Relaxed structures: Im-3m Na(100) on C2/m Lu2Si2O7(110)

6 cells of Na(100) on 4 of Lu2Si2O7(110), with [021] along [001]; the film is strained by +1.5% and −3.7% in the plane and +2.1% along its normal. The learned potential PET-MAD placed the film on the substrate, for up to three pairs of terminations. DFT then relaxed up to 6 Å on each side of the interface, with the rest of the substrate held and the rest of the film rigid, and the same atoms of each slab alone.

The interface (Lu32Na36O112Si32), relaxed in r2SCAN+rVV10:
212
Lattice="-9.3987 0 0 -3.2907 -10.9192 0 0 0 46.08" pbc="T T F"
O -8.382 -8.24 6.701
O -3.683 -8.24 6.701
O -9.086 -2.78 6.701
O -4.387 -2.78 6.701
O -9.932 -10.554 6.956
O -5.233 -10.554 6.956
O -10.637 -5.094 6.956
O -5.937 -5.094 6.956
Lu -6.888 -6.922 7.358
Lu -2.188 -6.922 7.358
Lu -7.592 -1.463 7.358
Lu -2.893 -1.463 7.358
Si -9.225 -9.268 7.615
Si -4.526 -9.268 7.615
Si -9.929 -3.809 7.615
Si -5.23 -3.809 7.615
O -10.343 -8.287 8.376
O -5.644 -8.287 8.376
O -6.348 -2.828 8.376
O -1.648 -2.828 8.376
O -8.268 -9.795 8.866
O -3.568 -9.795 8.866
O -8.972 -4.335 8.866
O -4.272 -4.335 8.866
O -7.577 -6.572 9.307
O -2.878 -6.572 9.307
O -8.282 -1.112 9.307
O -3.582 -1.112 9.307
Si -12.449 -10.835 9.999
Si -7.75 -10.835 9.999
Si -8.454 -5.375 9.999
Si -3.755 -5.375 9.999
Lu -10.831 -7.928 10.467
Lu -6.132 -7.928 10.467
Lu -6.837 -2.468 10.467
Lu -2.137 -2.468 10.467
O -9.697 -6.052 10.793
O -4.997 -6.052 10.793
O -5.702 -0.593 10.793
O -1.002 -0.593 10.793
O -11.541 -9.92 10.995
O -6.842 -9.92 10.995
O -7.546 -4.461 10.995
O -2.847 -4.461 10.995
O -9.408 -8.656 12.077
O -4.709 -8.656 12.077
O -7.274 -6.996 12.096
O -2.574 -6.996 12.096
O -10.113 -3.196 12.077
O -5.413 -3.196 12.077
O -7.978 -1.536 12.096
O -3.279 -1.536 12.096
Lu -10.103 -10.664 12.514
Lu -5.404 -10.664 12.514
Lu -10.807 -5.204 12.514
Lu -6.108 -5.204 12.514
Si -8.481 -7.646 12.962
Si -3.782 -7.646 12.962
Si -9.185 -2.186 12.962
Si -4.486 -2.186 12.962
O -9.408 -6.513 13.684
O -4.709 -6.513 13.684
O -5.413 -1.054 13.684
O -0.714 -1.054 13.684
O -7.753 -8.517 14.124
O -3.054 -8.517 14.124
O -8.458 -3.057 14.124
O -3.758 -3.057 14.124
O -10.798 -10.521 14.564
O -6.098 -10.521 14.564
O -6.803 -5.061 14.564
O -2.103 -5.061 14.564
Si -11.725 -9.388 15.286
Si -7.026 -9.388 15.286
Si -7.73 -3.929 15.286
Si -3.031 -3.929 15.286
Lu -10.103 -6.37 15.734
Lu -5.404 -6.37 15.734
Lu -6.108 -0.91 15.734
Lu -1.409 -0.91 15.734
O -8.233 -10.038 16.152
O -3.534 -10.038 16.152
O -10.798 -8.378 16.171
O -6.098 -8.378 16.171
O -8.938 -4.578 16.152
O -4.238 -4.578 16.152
O -6.803 -2.919 16.171
O -2.103 -2.919 16.171
O -8.704 -7.127 17.318
O -4.005 -7.127 17.318
O -6.569 -5.467 17.337
O -1.87 -5.467 17.337
O -9.408 -1.667 17.318
O -4.709 -1.667 17.318
O -7.274 -0.008 17.337
O -2.574 -0.008 17.337
Lu -9.399 -9.135 17.755
Lu -4.699 -9.135 17.755
Lu -10.103 -3.676 17.755
Lu -5.404 -3.676 17.755
Si -7.777 -6.117 18.203
Si -3.078 -6.117 18.203
Si -8.481 -0.657 18.203
Si -3.782 -0.657 18.203
O -8 -10.444 18.925
O -3.3 -10.444 18.925
O -8.704 -4.984 18.925
O -4.005 -4.984 18.925
O -7.049 -6.988 19.365
O -2.35 -6.988 19.365
O -7.753 -1.529 19.365
O -3.054 -1.529 19.365
O -10.093 -8.992 19.805
O -5.394 -8.992 19.805
O -6.098 -3.532 19.805
O -1.399 -3.532 19.805
Si -11.021 -7.86 20.527
Si -6.321 -7.86 20.527
Si -7.026 -2.4 20.527
Si -2.326 -2.4 20.527
Lu -8.694 -10.301 20.975
Lu -3.995 -10.301 20.975
Lu -9.399 -4.841 20.975
Lu -4.699 -4.841 20.975
O -7.529 -8.509 21.393
O -2.829 -8.509 21.393
O -10.093 -6.85 21.412
O -5.394 -6.85 21.412
O -8.233 -3.05 21.393
O -3.534 -3.05 21.393
O -6.098 -1.39 21.412
O -1.399 -1.39 21.412
O -8.693 -0.123 22.434
O -7.991 -5.589 22.513
O -3.291 -5.586 22.456
O -4.006 -0.119 22.457
O -10.518 -3.958 22.634
O -9.81 -9.44 22.67
O -5.119 -9.424 22.656
O -5.82 -3.97 22.668
Lu -8.678 -7.592 23.006
Lu -3.95 -7.596 22.983
Lu -9.348 -2.126 22.962
Lu -4.66 -2.131 22.99
Si -11.054 -10.153 23.433
Si -6.378 -10.102 23.425
Si -2.36 -4.653 23.417
Si -7.06 -4.65 23.472
O -11.927 -9.006 24.206
O -7.256 -8.947 24.186
O -7.949 -3.483 24.196
O -3.233 -3.494 24.172
O -7.204 -0.403 24.435
O -1.772 -5.743 24.47
O -2.539 -0.29 24.486
O -6.479 -5.676 24.596
O -9.837 -1.769 25.021
O -9.185 -7.266 25.128
O -4.473 -7.316 25.053
O -5.117 -1.817 25.1
Si -6.276 -0.828 25.723
Si -1.577 -0.797 25.7
Si -5.53 -6.274 25.792
Si -10.309 -6.232 25.776
Lu -7.936 -8.6 26.175
Lu -3.237 -8.625 26.17
Lu -3.862 -3.159 26.172
Lu -8.654 -3.098 26.154
O -9.004 -10.401 26.402
O -4.206 -10.464 26.458
O -4.694 -5.085 26.499
O -9.615 -4.95 26.478
O -6.431 -7.218 26.75
O -11.289 -7.083 26.734
O -2.401 -1.757 26.698
O -7.129 -1.737 26.762
Na -10.248 -10.554 28.429
Na -3.298 -5.975 28.367
Na -1.773 -0.506 28.558
Na -6.218 -2.813 28.83
Na -9.352 -5.026 28.852
Na -6.397 -7.573 29.015
Na -2.835 -3.327 30.644
Na -3.762 -9.037 30.703
Na -9.748 -7.739 30.674
Na -7.725 -10.788 30.786
Na -8.643 -1.833 30.91
Na -6.229 -5.178 31.244
Na -3.239 -6.286 32.845
Na -9.281 -4.615 32.898
Na -6.91 -8.145 33.001
Na -10.679 -10.048 33.082
Na -5.46 -2.468 33.062
Na -1.769 -0.769 33.062
Na -7.866 -10.845 35.201
Na -4.184 -9.025 35.201
Na -9.902 -7.205 35.201
Na -6.22 -5.385 35.201
Na -2.539 -3.565 35.201
Na -8.256 -1.745 35.201
Na -10.725 -9.935 37.307
Na -7.043 -8.115 37.307
Na -3.362 -6.296 37.307
Na -9.079 -4.476 37.307
Na -5.398 -2.656 37.307
Na -1.717 -0.836 37.307
Na -7.863 -10.847 39.505
Na -4.181 -9.027 39.505
Na -9.899 -7.207 39.505
Na -6.217 -5.387 39.505
Na -2.536 -3.567 39.505
Na -8.253 -1.748 39.505

The strained slab of Im-3m Na(100) alone (Na36), relaxed in r2SCAN+rVV10:
36
Lattice="-9.3987 0 0 -3.2907 -10.9192 0 0 0 24" pbc="T T F"
Na -10.722 -9.933 6.636
Na -7.047 -8.112 6.645
Na -5.397 -2.663 6.644
Na -1.729 -0.835 6.641
Na -3.36 -6.297 6.65
Na -9.084 -4.48 6.654
Na -4.193 -9.028 8.842
Na -6.23 -5.389 8.841
Na -2.538 -3.561 8.844
Na -8.256 -1.743 8.832
Na -7.88 -10.842 8.854
Na -9.908 -7.21 8.854
Na -7.051 -8.109 10.95
Na -3.371 -6.292 10.944
Na -9.084 -4.462 10.946
Na -5.403 -2.66 10.942
Na -1.723 -0.834 10.949
Na -10.738 -9.945 10.951
Na -7.869 -10.841 13.06
Na -4.188 -9.021 13.06
Na -9.905 -7.201 13.06
Na -6.224 -5.381 13.06
Na -2.543 -3.561 13.06
Na -8.26 -1.741 13.06
Na -10.728 -9.931 15.165
Na -7.047 -8.111 15.165
Na -3.366 -6.291 15.165
Na -9.083 -4.472 15.165
Na -5.402 -2.652 15.165
Na -1.72 -0.832 15.165
Na -7.866 -10.843 17.363
Na -4.185 -9.023 17.363
Na -9.902 -7.203 17.363
Na -6.221 -5.383 17.363
Na -2.54 -3.563 17.363
Na -8.257 -1.744 17.363
